Relaxed point defects in Ba3Ta4O12 (Im-3m)

Each is one defect in a periodic cell, named by the atoms that it adds and removes. Nearby atoms may have rearranged, and its site needn't be the most stable one. Unless it was free, the lattice is the bulk crystal's, which may come from another functional.

One O vacancy (Ba12O47Ta16), relaxed in r2SCAN:
75
Lattice="-8.0899 -8.0899 0 -8.0899 0 8.0899 16.1799 16.1799 -16.1799" pbc="T T T"
O 6.097 6.099 -12.136
Ba 8.09 8.096 -12.142
O 6.113 10.081 -12.15
O 10.067 10.081 -12.15
Ba 12.134 16.178 -12.133
Ta 2.021 2.022 -10.107
O 1.993 4.044 -10.082
O 4.046 6.098 -10.082
O 2.056 8.09 -10.144
O 6.034 8.091 -10.144
O 4.043 10.082 -10.08
Ta 6.069 10.112 -10.107
O 8.09 10.142 -10.141
O 6.097 12.134 -10.082
Ta 10.111 14.156 -10.114
O 2.051 2.052 -8.093
Ba 4.044 4.047 -8.092
O 2.056 6.036 -8.09
O 6.034 6.036 -8.089
Ba 4.046 8.089 -8.091
O 6.039 10.142 -8.093
Ba 8.09 12.137 -8.093
Ta -2.021 -2.017 -6.068
Ta -2.007 2.022 -6.068
Ta 2.007 2.022 -6.068
O 1.991 4.049 -6.099
Ta -2.021 6.062 -6.068
Ta 2.021 6.062 -6.068
O 4.043 6.1 -6.098
Ta 2.051 10.113 -6.067
O 4.054 10.086 -6.094
O 6.099 12.139 -6.099
O -2.051 -0.003 -6.038
O 0 2.052 -6.038
O 0 6.033 -6.04
O 2.035 8.105 -6.041
O -1.993 -1.992 -4.046
Ba -4.044 -0.002 -4.043
O -1.991 1.991 -4.041
O 1.991 1.991 -4.041
Ba 0 4.048 -4.042
O 1.993 6.099 -4.047
O -6.034 0.001 -2.054
O -2.056 0 -2.054
O 0 2.05 -2.057
O 0 6.037 -2.053
O -6.097 -4.047 -1.99
O -4.046 -1.992 -1.992
O -4.043 1.992 -1.99
Ta -2.021 2.022 -2.028
Ta 2.021 2.022 -2.028
O -1.993 4.043 -1.99
Ta -2.02 6.068 -2.022
Ta 2.02 6.068 -2.022
O -6.055 -6.041 0.016
Ba -8.09 -4.052 0.006
Ba -4.044 -4.043 -0.002
O -6.034 -2.054 0.001
O -2.056 -2.054 0
Ba -4.046 -0.001 -0.001
O -2.035 2.049 0.016
O -10.125 -8.074 2.049
O -10.067 -4.06 1.991
O -6.113 -4.06 1.991
Ta -6.069 -2.017 2.022
O -4.043 -1.99 1.992
O -4.054 1.996 1.996
Ta -2.051 2.023 2.023
O -8.09 -2.051 2.052
O -6.039 -0.003 2.052
Ba -8.09 -4.056 4.034
O -6.097 -1.992 4.044
Ba -8.09 -0.004 4.047
O -8.09 -2.047 6.043
Ta -10.111 -2.024 6.066
